Relaxed crystal structures

Sb2TeSe2 (P21/m), relaxed in r2SCAN+rVV10:
{"group": "P2_1/m", "cell": {"a": 7.259, "b": 4.099, "c": 10.217, "beta": 89.18}, "sites": [["Sb", "2e", 0.2448, 0.25, 0.9786], ["Sb", "2e", 0.9023, 0.25, 0.3464], ["Se", "2e", 0.0665, 0.75, 0.16], ["Se", "2e", 0.4061, 0.75, 0.8311], ["Te", "2e", 0.7311, 0.75, 0.5136]]}

Sb2Te2Se (P21/m), relaxed in r2SCAN+rVV10:
{"group": "P2_1/m", "cell": {"a": 7.388, "b": 4.173, "c": 10.424, "beta": 88.1}, "sites": [["Sb", "2e", 0.2386, 0.25, 0.9765], ["Sb", "2e", 0.9167, 0.25, 0.3452], ["Se", "2e", 0.0657, 0.75, 0.1615], ["Te", "2e", 0.426, 0.75, 0.8211], ["Te", "2e", 0.7406, 0.75, 0.5073]]}

Sb2Te2S (P21/m), relaxed in r2SCAN+rVV10:
{"group": "P2_1/m", "cell": {"a": 7.593, "b": 4.131, "c": 10.152, "beta": 86.99}, "sites": [["Sb", "2e", 0.2286, 0.25, 0.9825], ["Sb", "2e", 0.9104, 0.25, 0.343], ["S", "2e", 0.0389, 0.75, 0.153], ["Te", "2e", 0.4152, 0.75, 0.8221], ["Te", "2e", 0.7434, 0.75, 0.5122]]}

Sb2Se2S (P21/m), relaxed in r2SCAN+rVV10:
{"group": "P2_1/m", "cell": {"a": 7.17, "b": 3.969, "c": 10.12, "beta": 84.34}, "sites": [["Sb", "2e", 0.2571, 0.25, 0.9761], ["Sb", "2e", 0.8992, 0.25, 0.3662], ["Se", "2e", 0.0487, 0.75, 0.1766], ["Se", "2e", 0.4423, 0.75, 0.8343], ["S", "2e", 0.7921, 0.75, 0.543]]}

Sb2Te2Se (P21/m), relaxed in r2SCAN+rVV10:
{"group": "P2_1/m", "cell": {"a": 7.203, "b": 4.191, "c": 10.626, "beta": 92.71}, "sites": [["Sb", "2e", 0.2507, 0.25, 0.9749], ["Sb", "2e", 0.907, 0.25, 0.3469], ["Te", "2e", 0.1047, 0.75, 0.1711], ["Se", "2e", 0.4033, 0.75, 0.8362], ["Te", "2e", 0.7309, 0.75, 0.4959]]}

Sb2Se2S (P21/m), relaxed in r2SCAN+rVV10:
{"group": "P2_1/m", "cell": {"a": 6.047, "b": 3.941, "c": 11.466, "beta": 81.52}, "sites": [["Sb", "2e", 0.2779, 0.25, 0.9426], ["Sb", "2e", 0.9452, 0.25, 0.3378], ["S", "2e", 0.0934, 0.75, 0.1145], ["Se", "2e", 0.4166, 0.75, 0.7782], ["Se", "2e", 0.7393, 0.75, 0.4667]]}

Sb2TeSe2 (Pm), relaxed in r2SCAN+rVV10:
{"group": "Pm", "cell": {"a": 7.185, "b": 4.097, "c": 10.271, "beta": 88.2}, "sites": [["Se", "1b", 0.7663, 0.5, 0.5098], ["Sb", "1b", 0.0891, 0.5, 0.6534], ["Te", "1b", 0.4456, 0.5, 0.8187], ["Sb", "1b", 0.7698, 0.5, 0.0359], ["Se", "1b", 0.0841, 0.5, 0.1782], ["Te", "1a", 0.2762, 0, 0.4918], ["Sb", "1a", 0.914, 0, 0.3532], ["Se", "1a", 0.5968, 0, 0.1773], ["Sb", "1a", 0.2614, 0, 0.9845], ["Se", "1a", 0.9431, 0, 0.853]]}

Sb2Te2S (Pm), relaxed in r2SCAN+rVV10:
{"group": "Pm", "cell": {"a": 7.323, "b": 4.139, "c": 10.372, "beta": 87.5}, "sites": [["Te", "1b", 0.7434, 0.5, 0.5122], ["Sb", "1b", 0.0922, 0.5, 0.644], ["Te", "1b", 0.4244, 0.5, 0.8373], ["Sb", "1b", 0.7471, 0.5, 0.0501], ["S", "1b", 0.0479, 0.5, 0.162], ["S", "1a", 0.2146, 0, 0.4934], ["Sb", "1a", 0.9317, 0, 0.353], ["Te", "1a", 0.5589, 0, 0.2073], ["Sb", "1a", 0.2314, 0, 0.989], ["Te", "1a", 0.9083, 0, 0.8267]]}

Sb2Te2S (P-3m1), relaxed in r2SCAN+rVV10:
{"group": "P-3m1", "cell": {"a": 4.148, "c": 10.14}, "sites": [["S", "1a", 0, 0, 0], ["Sb", "2d", "1/3", "2/3", 0.1646], ["Te", "2d", "1/3", "2/3", 0.663]]}
